Relaxed structures from a DFT study of the reaction GeH3SiH3(g) → GeH3* + SiH3* (dissociative adsorption; the two halves go to opposite ends of two neighbouring dimers) at whichever two nearby dimer atoms give the lowest path (bare Si and bare Si) on clean Si(001)-2×1

They can include metastable forms and reference structures, such as a clean host or a free molecule. Learned potentials proposed many of the starting structures, and made any amorphous part.

A slab (GeH38Si113), relaxed in r2SCAN+rVV10 with the first 64 atoms held:
152
Lattice="15.3748 0 0 0 15.3748 0 0 0 27.5" pbc="T T F"
H 1.922 0.789 6
H 5.766 0.789 6
H 9.609 0.789 6
H 13.453 0.789 6
H 1.922 3.055 6
H 5.766 3.055 6
H 9.609 3.055 6
H 13.453 3.055 6
H 1.922 4.633 6
H 5.766 4.633 6
H 9.609 4.633 6
H 13.453 4.633 6
H 1.922 6.899 6
H 5.766 6.899 6
H 9.609 6.899 6
H 13.453 6.899 6
H 1.922 8.476 6
H 5.766 8.476 6
H 9.609 8.476 6
H 13.453 8.476 6
H 1.922 10.742 6
H 5.766 10.742 6
H 9.609 10.742 6
H 13.453 10.742 6
H 1.922 12.32 6
H 5.766 12.32 6
H 9.609 12.32 6
H 13.453 12.32 6
H 1.922 14.586 6
H 5.766 14.586 6
H 9.609 14.586 6
H 13.453 14.586 6
Si 1.922 1.922 6.968
Si 5.766 1.922 6.968
Si 9.609 1.922 6.968
Si 13.453 1.922 6.968
Si 1.922 5.766 6.968
Si 5.766 5.766 6.968
Si 9.609 5.766 6.968
Si 13.453 5.766 6.968
Si 1.922 9.609 6.968
Si 5.766 9.609 6.968
Si 9.609 9.609 6.968
Si 13.453 9.609 6.968
Si 1.922 13.453 6.968
Si 5.766 13.453 6.968
Si 9.609 13.453 6.968
Si 13.453 13.453 6.968
Si 0 1.922 8.327
Si 3.844 1.922 8.327
Si 7.687 1.922 8.327
Si 11.531 1.922 8.327
Si 0 5.766 8.327
Si 3.844 5.766 8.327
Si 7.687 5.766 8.327
Si 11.531 5.766 8.327
Si 0 9.609 8.327
Si 3.844 9.609 8.327
Si 7.687 9.609 8.327
Si 11.531 9.609 8.327
Si 0 13.453 8.327
Si 3.844 13.453 8.327
Si 7.687 13.453 8.327
Si 11.531 13.453 8.327
Si 3.862 0 9.688
Si 7.624 0 9.683
Si 11.545 0 9.685
Si 15.311 0 9.681
Si 3.904 3.842 9.68
Si 7.672 3.842 9.686
Si 11.589 3.844 9.686
Si 15.355 3.844 9.686
Si 3.859 7.687 9.685
Si 7.628 7.687 9.678
Si 11.558 7.687 9.678
Si 15.312 7.687 9.682
Si 3.904 11.533 9.68
Si 7.672 11.533 9.686
Si 11.589 11.531 9.686
Si 15.355 11.531 9.686
Si 1.89 0 10.94
Si 9.576 0 10.943
Si 1.951 3.844 10.939
Si 1.89 7.687 10.943
Si 9.589 7.687 10.925
Si 1.951 11.531 10.939
Si 9.634 3.844 10.952
Si 9.635 11.53 10.952
Si 5.74 0 11.148
Si 13.425 0 11.139
Si 5.791 3.834 11.136
Si 13.478 3.848 11.144
Si 5.742 7.687 11.134
Si 13.43 7.687 11.144
Si 5.791 11.54 11.136
Si 13.478 11.527 11.144
Si 1.923 1.923 12.266
Si 9.612 1.918 12.276
Si 1.922 5.764 12.269
Si 9.644 5.775 12.252
Si 1.922 9.611 12.269
Si 9.645 9.599 12.253
Si 1.923 13.453 12.267
Si 9.611 13.457 12.277
Si 13.456 1.922 12.546
Si 5.754 5.759 12.533
Si 5.754 9.615 12.533
Si 13.456 13.453 12.546
Si 5.77 1.92 12.561
Si 13.445 5.767 12.556
Si 13.445 9.607 12.557
Si 5.77 13.454 12.561
Si 7.801 5.802 13.744
Si 7.8 9.571 13.744
Si 0.107 1.815 13.801
Si 7.801 1.802 13.821
Si 3.735 2.029 13.806
Si 11.434 2.023 13.806
Si 3.738 5.655 13.804
Si 11.406 5.718 13.795
Si 0.103 5.872 13.802
Si 0.104 9.502 13.802
Si 3.738 9.722 13.803
Si 11.407 9.656 13.796
Si 3.736 13.348 13.807
Si 11.434 13.353 13.805
Si 0.107 13.558 13.801
Si 7.8 13.571 13.821
Si 2.841 0.001 14.538
Si 0.989 3.845 14.538
Si 8.726 3.813 14.539
Si 2.862 7.688 14.534
Si 0.99 11.529 14.538
Si 8.725 11.56 14.538
Si 10.554 0 14.552
Si 8.466 7.687 15
Si 10.871 7.687 14.993
Si 10.939 3.863 15.225
Si 10.937 11.512 15.223
Si 0.617 0 15.263
Si 8.328 -0.001 15.283
Si 3.214 3.844 15.266
Si 0.64 7.687 15.254
Si 3.215 11.533 15.267
H 5.895 7.682 16.906
Ge 7.409 7.687 17.125
H 13.116 7.627 17.226
Si 11.63 7.677 17.207
H 7.79 6.446 17.926
H 11.091 6.49 17.919
H 7.782 8.936 17.918
H 11.172 8.906 17.904

A slab (GeH38Si113), relaxed in r2SCAN+rVV10 with the first 64 atoms held:
152
Lattice="15.3748 0 0 0 15.3748 0 0 0 27.5" pbc="T T F"
H 1.922 0.789 6
H 5.766 0.789 6
H 9.609 0.789 6
H 13.453 0.789 6
H 1.922 3.055 6
H 5.766 3.055 6
H 9.609 3.055 6
H 13.453 3.055 6
H 1.922 4.633 6
H 5.766 4.633 6
H 9.609 4.633 6
H 13.453 4.633 6
H 1.922 6.899 6
H 5.766 6.899 6
H 9.609 6.899 6
H 13.453 6.899 6
H 1.922 8.476 6
H 5.766 8.476 6
H 9.609 8.476 6
H 13.453 8.476 6
H 1.922 10.742 6
H 5.766 10.742 6
H 9.609 10.742 6
H 13.453 10.742 6
H 1.922 12.32 6
H 5.766 12.32 6
H 9.609 12.32 6
H 13.453 12.32 6
H 1.922 14.586 6
H 5.766 14.586 6
H 9.609 14.586 6
H 13.453 14.586 6
Si 1.922 1.922 6.968
Si 5.766 1.922 6.968
Si 9.609 1.922 6.968
Si 13.453 1.922 6.968
Si 1.922 5.766 6.968
Si 5.766 5.766 6.968
Si 9.609 5.766 6.968
Si 13.453 5.766 6.968
Si 1.922 9.609 6.968
Si 5.766 9.609 6.968
Si 9.609 9.609 6.968
Si 13.453 9.609 6.968
Si 1.922 13.453 6.968
Si 5.766 13.453 6.968
Si 9.609 13.453 6.968
Si 13.453 13.453 6.968
Si 0 1.922 8.327
Si 3.844 1.922 8.327
Si 7.687 1.922 8.327
Si 11.531 1.922 8.327
Si 0 5.766 8.327
Si 3.844 5.766 8.327
Si 7.687 5.766 8.327
Si 11.531 5.766 8.327
Si 0 9.609 8.327
Si 3.844 9.609 8.327
Si 7.687 9.609 8.327
Si 11.531 9.609 8.327
Si 0 13.453 8.327
Si 3.844 13.453 8.327
Si 7.687 13.453 8.327
Si 11.531 13.453 8.327
Si 3.862 0 9.688
Si 7.624 0 9.683
Si 11.545 0 9.685
Si 15.311 0 9.681
Si 3.905 3.842 9.68
Si 7.672 3.842 9.686
Si 11.589 3.844 9.686
Si 15.355 3.844 9.686
Si 3.859 7.687 9.685
Si 7.628 7.687 9.678
Si 11.558 7.687 9.679
Si 15.312 7.687 9.682
Si 3.904 11.533 9.68
Si 7.671 11.533 9.685
Si 11.589 11.531 9.686
Si 15.355 11.531 9.686
Si 1.89 0 10.94
Si 9.576 0 10.943
Si 1.952 3.844 10.939
Si 1.891 7.687 10.943
Si 9.588 7.687 10.925
Si 1.951 11.531 10.94
Si 9.635 3.845 10.953
Si 9.634 11.531 10.951
Si 5.74 0 11.148
Si 13.425 0 11.139
Si 5.792 3.834 11.136
Si 13.478 3.848 11.144
Si 5.742 7.687 11.134
Si 13.43 7.687 11.144
Si 5.791 11.54 11.136
Si 13.478 11.527 11.144
Si 1.923 1.923 12.266
Si 9.611 1.918 12.276
Si 1.923 5.764 12.269
Si 9.645 5.776 12.255
Si 1.922 9.61 12.269
Si 9.644 9.599 12.25
Si 1.923 13.452 12.267
Si 9.611 13.456 12.277
Si 13.456 1.922 12.546
Si 5.755 5.759 12.533
Si 5.754 9.615 12.533
Si 13.456 13.452 12.546
Si 5.77 1.92 12.561
Si 13.446 5.767 12.556
Si 13.446 9.608 12.556
Si 5.77 13.454 12.56
Si 7.801 5.803 13.748
Si 7.801 9.57 13.744
Si 0.107 1.816 13.8
Si 7.801 1.802 13.821
Si 3.735 2.028 13.806
Si 11.434 2.022 13.805
Si 3.739 5.654 13.803
Si 11.409 5.719 13.796
Si 0.104 5.872 13.802
Si 0.104 9.501 13.803
Si 3.738 9.722 13.803
Si 11.406 9.658 13.791
Si 3.736 13.348 13.806
Si 11.434 13.351 13.806
Si 0.107 13.557 13.801
Si 7.8 13.57 13.822
Si 2.841 0 14.536
Si 0.99 3.845 14.538
Si 8.726 3.812 14.538
Si 2.863 7.688 14.534
Si 0.99 11.528 14.538
Si 8.725 11.559 14.539
Si 10.554 -0.001 14.552
Si 8.468 7.688 15.005
Si 10.873 7.69 14.988
Si 10.938 3.863 15.223
Si 10.938 11.509 15.223
Si 0.618 -0.001 15.261
Si 8.329 -0.001 15.283
Si 3.215 3.843 15.266
Si 0.641 7.686 15.256
Si 3.216 11.533 15.267
H 5.98 7.599 16.925
Si 7.453 7.7 17.11
Ge 11.686 7.722 17.221
H 13.197 7.945 17.207
H 7.765 8.964 17.825
H 11.385 6.398 17.916
H 7.919 6.544 17.918
H 11.025 8.851 18.006
